Relaxed structures: P-4m2 Ga2AsP(001) [zincblende (100)] on C2/c Y2MoO6(100)

4 cells of Ga2AsP(001) on 1 of Y2MoO6(100), with [1-10] along [001]; the film is strained by −0.8% and −3.6% in the plane and +2.1% along its normal. The learned potential PET-MAD placed the film on the substrate, for up to three pairs of terminations. DFT then relaxed up to 6 Å on each side of the interface, with the rest of the substrate held and the rest of the film rigid, and the same atoms of each slab alone.

The interface (16 As, 32 Ga, 12 Mo, 72 O, 16 P and 24 Y atoms), relaxed in r2SCAN+rVV10:
172
Lattice="5.3349 0 0 0 10.9804 0 0 0 60.48" pbc="T T F"
O 3.603 5.005 7.64
O 0.936 5.978 7.643
O 0.017 2.882 7.739
O 2.686 8.1 7.739
Mo 4.388 4.005 8.753
Mo 1.724 6.979 8.753
Y 1.41 1.5 8.93
Y 4.078 9.481 8.931
O 3.019 3.053 9.548
O 0.352 7.928 9.548
O 2.925 0.168 9.757
O 0.258 10.813 9.751
O 5.158 5.09 10.019
O 2.49 5.893 10.021
O 0.397 2.539 10.377
O 3.063 8.442 10.376
Y 4.227 1.208 11.329
Y 1.598 4.097 11.286
Y 4.266 6.885 11.284
Y 1.561 9.774 11.326
O 2.837 2.594 12.43
O 0.168 8.388 12.43
O 3.375 5.149 12.557
O 0.707 5.832 12.556
O 0.273 0.193 12.71
O 2.94 10.788 12.711
O 0.076 3.07 12.954
O 2.744 7.911 12.954
Mo 4.012 3.936 13.707
Mo 1.344 7.044 13.707
Y 1.73 1.275 13.931
Y 4.397 9.706 13.931
O 2.785 3.242 14.868
O 0.117 7.738 14.868
O 4.827 4.932 14.966
O 2.159 6.049 14.966
O 3.52 0.559 15.415
O 0.852 10.422 15.415
O 0.227 2.248 15.514
O 2.895 8.732 15.514
Y 1.282 4.216 16.45
Y 3.95 6.765 16.45
Mo 4.335 1.554 16.674
Mo 1.667 9.427 16.674
O 2.936 2.421 17.427
O 0.268 8.56 17.427
O 2.734 5.289 17.644
O 0.066 5.691 17.644
O 4.976 0.342 17.825
O 2.309 10.639 17.825
O 0.18 2.897 17.933
O 2.848 8.083 17.933
Y 1.448 1.484 19.063
Y 4.116 4.308 19.063
Y 1.448 6.672 19.063
Y 4.116 9.496 19.063
O 2.717 2.897 20.193
O 0.049 8.083 20.193
O 3.255 0.342 20.3
O 0.588 10.639 20.3
O 0.163 5.289 20.482
O 2.831 5.691 20.482
O 5.296 2.421 20.698
O 2.629 8.56 20.698
Mo 3.897 1.554 21.451
Mo 1.23 9.427 21.451
Y 1.615 4.216 21.675
Y 4.282 6.765 21.675
O 2.67 2.248 22.612
O 0.002 8.732 22.612
O 4.712 0.559 22.71
O 2.045 10.422 22.71
O 3.405 4.932 23.159
O 0.738 6.049 23.159
O 0.113 3.242 23.258
O 2.78 7.738 23.258
Y 1.167 1.275 24.194
Y 3.835 9.706 24.194
Mo 4.22 3.936 24.418
Mo 1.553 7.044 24.418
O 2.832 3.063 25.184
O 0.151 7.903 25.165
O 2.614 0.203 25.421
O 5.276 10.787 25.43
O 4.883 5.145 25.561
O 2.224 5.838 25.561
O 0.075 2.586 25.689
O 2.72 8.402 25.689
Y 4.004 1.205 26.791
Y 1.359 4.074 26.782
Y 3.986 6.931 26.802
Y 1.327 9.783 26.808
O 5.176 8.443 27.848
O 2.592 2.622 27.919
O 3.154 5.093 28.034
O 0.458 5.894 28.02
O 2.631 10.873 28.308
O 5.311 0.186 28.369
O 0.006 3.033 28.428
O 2.511 8.047 28.491
Mo 3.896 3.851 29.15
Mo 1.119 7.094 29.207
Y 1.476 1.406 29.348
Y 4.081 9.618 29.286
O 1.914 6.126 30.339
O 3.267 2.523 30.353
O 4.561 4.805 30.403
O 0.013 8.051 30.374
Ga 4.167 2.769 32.091
Ga 4.613 7.858 32.183
P 0.5 1.252 32.419
P 3.028 9.473 32.416
P 2.811 4.313 32.908
P 0.656 6.346 32.968
Ga 4.421 10.839 33.87
Ga 1.695 2.63 34.078
Ga 1.773 8.088 34.076
Ga 4.377 5.328 34.321
As 3.088 1.197 35.458
As 0.409 9.53 35.472
As 0.397 3.904 35.673
As 3.076 6.809 35.666
Ga 4.359 2.553 37.041
Ga 1.737 5.359 37.041
Ga 4.458 8.161 37.036
Ga 1.751 10.856 36.988
P 0.408 1.24 38.397
P 3.075 3.986 38.397
P 0.408 6.731 38.397
P 3.075 9.476 38.397
Ga 1.741 2.613 39.767
Ga 4.409 5.358 39.767
Ga 1.741 8.103 39.767
Ga 4.409 10.848 39.767
As 3.075 1.24 41.236
As 0.408 3.986 41.236
As 3.075 6.731 41.236
As 0.408 9.476 41.236
Ga 4.409 2.613 42.705
Ga 1.741 5.358 42.705
Ga 4.409 8.103 42.705
Ga 1.741 10.848 42.705
P 0.408 1.24 44.075
P 3.075 3.986 44.075
P 0.408 6.731 44.075
P 3.075 9.476 44.075
Ga 1.741 2.613 45.445
Ga 4.409 5.358 45.445
Ga 1.741 8.103 45.445
Ga 4.409 10.848 45.445
As 3.075 1.24 46.914
As 0.408 3.986 46.914
As 3.075 6.731 46.914
As 0.408 9.476 46.914
Ga 4.409 2.613 48.384
Ga 1.741 5.358 48.384
Ga 4.409 8.103 48.384
Ga 1.741 10.848 48.384
P 0.417 1.236 49.742
P 3.067 3.992 49.742
P 0.417 6.726 49.742
P 3.067 9.482 49.742
Ga 1.739 2.618 51.145
Ga 4.409 5.361 51.134
Ga 1.739 8.108 51.145
Ga 4.409 10.851 51.134
As 3.331 1.489 52.692
As 0.152 3.745 52.691
As 3.331 6.979 52.692
As 0.152 9.235 52.691
Ga 1.742 5.361 52.825
Ga 1.742 10.851 52.825

The strained slab of P-4m2 Ga2AsP(001) [zincblende (100)] alone (16 As, 32 Ga and 16 P atoms), relaxed in r2SCAN+rVV10:
64
Lattice="5.3349 0 0 0 10.9804 0 0 0 33.6" pbc="T T F"
Ga 4.405 2.683 6.579
Ga 4.406 8.172 6.579
P 0.594 1.133 6.77
P 2.883 4.234 6.771
P 0.595 6.622 6.77
P 2.884 9.724 6.771
Ga 1.739 2.683 8.232
Ga 4.408 5.428 8.216
Ga 1.74 8.173 8.232
Ga 4.408 10.918 8.216
As 3.077 1.308 9.706
As 0.403 4.058 9.706
As 3.077 6.798 9.706
As 0.403 9.547 9.706
Ga 4.408 2.682 11.167
Ga 1.741 5.427 11.166
Ga 4.408 8.172 11.167
Ga 1.741 10.917 11.166
P 0.407 1.309 12.531
P 3.074 4.054 12.531
P 0.407 6.799 12.531
P 3.074 9.544 12.531
Ga 1.74 2.682 13.901
Ga 4.408 5.427 13.901
Ga 1.74 8.172 13.901
Ga 4.408 10.917 13.901
As 3.074 1.309 15.37
As 0.407 4.054 15.37
As 3.074 6.799 15.37
As 0.407 9.544 15.37
Ga 4.408 2.682 16.84
Ga 1.74 5.427 16.84
Ga 4.408 8.172 16.84
Ga 1.74 10.917 16.84
P 0.407 1.309 18.209
P 3.074 4.054 18.209
P 0.407 6.799 18.209
P 3.074 9.544 18.209
Ga 1.74 2.682 19.579
Ga 4.408 5.427 19.579
Ga 1.74 8.172 19.579
Ga 4.408 10.917 19.579
As 3.074 1.309 21.049
As 0.407 4.054 21.049
As 3.074 6.799 21.049
As 0.407 9.544 21.049
Ga 4.408 2.682 22.518
Ga 1.74 5.427 22.518
Ga 4.408 8.172 22.518
Ga 1.74 10.917 22.518
P 0.417 1.305 23.876
P 3.066 4.06 23.877
P 0.417 6.795 23.876
P 3.066 9.55 23.877
Ga 1.739 2.686 25.279
Ga 4.408 5.429 25.268
Ga 1.739 8.176 25.279
Ga 4.408 10.92 25.268
As 3.33 1.557 26.826
As 0.151 3.814 26.826
As 3.33 7.048 26.826
As 0.151 9.304 26.826
Ga 1.742 5.43 26.959
Ga 1.742 10.92 26.959

The interface (16 As, 32 Ga, 12 Mo, 72 O, 16 P and 24 Y atoms), relaxed in r2SCAN+rVV10:
172
Lattice="5.3349 0 0 0 10.9804 0 0 0 60.48" pbc="T T F"
O 3.603 5.005 7.59
O 0.936 5.978 7.593
O 0.017 2.882 7.689
O 2.686 8.1 7.689
Mo 4.388 4.005 8.703
Mo 1.724 6.979 8.703
Y 1.41 1.5 8.881
Y 4.078 9.481 8.881
O 3.019 3.053 9.498
O 0.352 7.928 9.498
O 2.925 0.168 9.707
O 0.258 10.813 9.701
O 5.158 5.09 9.969
O 2.49 5.893 9.971
O 0.397 2.539 10.327
O 3.063 8.442 10.327
Y 1.598 4.097 11.236
Y 4.266 6.885 11.234
Y 4.227 1.208 11.279
Y 1.561 9.774 11.277
O 2.837 2.594 12.38
O 0.168 8.388 12.38
O 3.375 5.149 12.507
O 0.707 5.832 12.506
O 0.273 0.193 12.66
O 2.94 10.788 12.661
O 0.076 3.07 12.905
O 2.744 7.911 12.905
Mo 4.012 3.936 13.658
Mo 1.344 7.044 13.658
Y 1.73 1.275 13.881
Y 4.397 9.706 13.881
O 2.785 3.242 14.818
O 0.117 7.738 14.818
O 4.827 4.932 14.916
O 2.159 6.049 14.916
O 3.52 0.559 15.366
O 0.852 10.422 15.366
O 0.227 2.248 15.464
O 2.895 8.732 15.464
Y 1.282 4.216 16.401
Y 3.95 6.765 16.401
Mo 4.335 1.554 16.624
Mo 1.667 9.427 16.624
O 2.936 2.421 17.377
O 0.268 8.56 17.377
O 2.734 5.289 17.594
O 0.066 5.691 17.594
O 4.976 0.342 17.775
O 2.309 10.639 17.775
O 0.18 2.897 17.883
O 2.848 8.083 17.883
Y 1.448 1.484 19.013
Y 4.116 4.308 19.013
Y 1.448 6.672 19.013
Y 4.116 9.496 19.013
O 2.717 2.897 20.143
O 0.049 8.083 20.143
O 3.255 0.342 20.251
O 0.588 10.639 20.251
O 0.163 5.289 20.432
O 2.831 5.691 20.432
O 5.296 2.421 20.648
O 2.629 8.56 20.648
Mo 3.897 1.554 21.401
Mo 1.23 9.427 21.401
Y 1.615 4.216 21.625
Y 4.282 6.765 21.625
O 2.67 2.248 22.562
O 0.002 8.732 22.562
O 4.712 0.559 22.66
O 2.045 10.422 22.66
O 3.405 4.932 23.109
O 0.738 6.049 23.109
O 0.113 3.242 23.208
O 2.78 7.738 23.208
Y 1.167 1.275 24.144
Y 3.835 9.706 24.144
Mo 4.22 3.936 24.368
Mo 1.553 7.044 24.368
O 2.835 3.059 25.14
O 0.154 7.906 25.123
O 2.612 0.2 25.37
O 5.274 10.788 25.38
O 4.887 5.143 25.517
O 2.228 5.84 25.516
O 0.083 2.585 25.648
O 2.727 8.403 25.647
Y 4.002 1.208 26.732
Y 1.363 4.078 26.732
Y 3.987 6.927 26.75
Y 1.325 9.78 26.751
O 5.177 8.443 27.808
O 2.603 2.627 27.874
O 3.155 5.097 27.991
O 0.459 5.899 27.981
O 5.311 0.194 28.314
O 2.631 10.872 28.25
O 0.02 3.053 28.401
O 2.503 8.048 28.461
Mo 3.897 3.858 29.11
Mo 1.107 7.099 29.17
Y 4.086 9.627 29.23
Y 1.484 1.408 29.286
O 3.269 2.518 30.31
O 1.893 6.13 30.31
O 5.321 8.047 30.339
O 4.529 4.823 30.371
Ga 4.145 2.706 32.059
Ga 4.565 7.868 32.138
As 0.551 1.146 32.447
As 2.909 9.538 32.432
As 2.753 4.335 32.919
As 0.654 6.294 32.987
Ga 4.382 10.818 34.013
Ga 1.671 2.608 34.207
Ga 1.733 8.085 34.204
Ga 4.341 5.317 34.45
P 3.057 1.188 35.492
P 0.375 9.509 35.505
P 0.354 3.888 35.69
P 3.048 6.8 35.685
Ga 1.716 10.843 36.917
Ga 4.325 2.539 36.972
Ga 1.702 5.345 36.965
Ga 4.424 8.147 36.967
As 0.373 1.227 38.42
As 3.041 3.972 38.42
As 0.373 6.717 38.42
As 3.041 9.462 38.42
Ga 1.707 2.6 39.889
Ga 4.374 5.345 39.889
Ga 1.707 8.09 39.889
Ga 4.374 10.835 39.889
P 3.041 1.227 41.259
P 0.373 3.972 41.259
P 3.041 6.717 41.259
P 0.373 9.462 41.259
Ga 4.374 2.6 42.629
Ga 1.707 5.345 42.629
Ga 4.374 8.09 42.629
Ga 1.707 10.835 42.629
As 0.373 1.227 44.098
As 3.041 3.972 44.098
As 0.373 6.717 44.098
As 3.041 9.462 44.098
Ga 1.707 2.6 45.568
Ga 4.374 5.345 45.568
Ga 1.707 8.09 45.568
Ga 4.374 10.835 45.568
P 3.041 1.227 46.938
P 0.373 3.972 46.938
P 3.041 6.717 46.938
P 0.373 9.462 46.938
Ga 4.374 2.6 48.307
Ga 1.707 5.345 48.307
Ga 4.374 8.09 48.307
Ga 1.707 10.835 48.307
As 0.38 1.231 49.762
As 3.038 3.973 49.763
As 0.38 6.721 49.762
As 3.038 9.463 49.763
Ga 4.378 5.347 51.244
Ga 4.378 10.837 51.244
Ga 1.709 2.603 51.262
Ga 1.709 8.093 51.262
P 3.234 1.408 52.702
P 0.185 3.796 52.704
P 3.234 6.899 52.702
P 0.185 9.286 52.704
Ga 1.712 5.346 52.833
Ga 1.712 10.836 52.833

The strained slab of P-4m2 Ga2AsP(001) [zincblende (100)] alone (16 As, 32 Ga and 16 P atoms), relaxed in r2SCAN+rVV10:
64
Lattice="5.3349 0 0 0 10.9804 0 0 0 33.6" pbc="T T F"
Ga 4.368 2.676 6.597
Ga 4.37 8.167 6.598
As 0.621 1.062 6.776
As 2.782 4.292 6.778
As 0.623 6.553 6.777
As 2.784 9.783 6.777
Ga 1.702 2.676 8.344
Ga 4.371 5.422 8.331
Ga 1.704 8.168 8.344
Ga 4.371 10.912 8.333
P 3.047 1.311 9.72
P 0.361 4.046 9.72
P 3.048 6.8 9.72
P 0.362 9.535 9.72
Ga 4.372 2.678 11.089
Ga 1.705 5.423 11.076
Ga 4.372 8.168 11.089
Ga 1.705 10.913 11.076
As 0.371 1.305 12.543
As 3.039 4.05 12.543
As 0.371 6.795 12.543
As 3.039 9.54 12.543
Ga 1.705 2.678 14.013
Ga 4.373 5.423 14.013
Ga 1.705 8.168 14.013
Ga 4.373 10.913 14.013
P 3.039 1.305 15.383
P 0.371 4.05 15.383
P 3.039 6.795 15.383
P 0.371 9.54 15.383
Ga 4.373 2.678 16.753
Ga 1.705 5.423 16.753
Ga 4.373 8.168 16.753
Ga 1.705 10.913 16.753
As 0.371 1.305 18.222
As 3.039 4.05 18.222
As 0.371 6.795 18.222
As 3.039 9.54 18.222
Ga 1.705 2.678 19.691
Ga 4.373 5.423 19.691
Ga 1.705 8.168 19.691
Ga 4.373 10.913 19.691
P 3.039 1.305 21.061
P 0.371 4.05 21.061
P 3.039 6.795 21.061
P 0.371 9.54 21.061
Ga 4.373 2.678 22.431
Ga 1.705 5.423 22.431
Ga 4.373 8.168 22.431
Ga 1.705 10.913 22.431
As 0.378 1.309 23.886
As 3.036 4.051 23.886
As 0.378 6.799 23.886
As 3.036 9.541 23.886
Ga 1.707 2.681 25.385
Ga 4.377 5.425 25.368
Ga 1.707 8.171 25.385
Ga 4.377 10.915 25.368
P 3.232 1.486 26.826
P 0.184 3.874 26.828
P 3.232 6.976 26.826
P 0.184 9.364 26.828
Ga 1.71 5.423 26.957
Ga 1.71 10.914 26.957
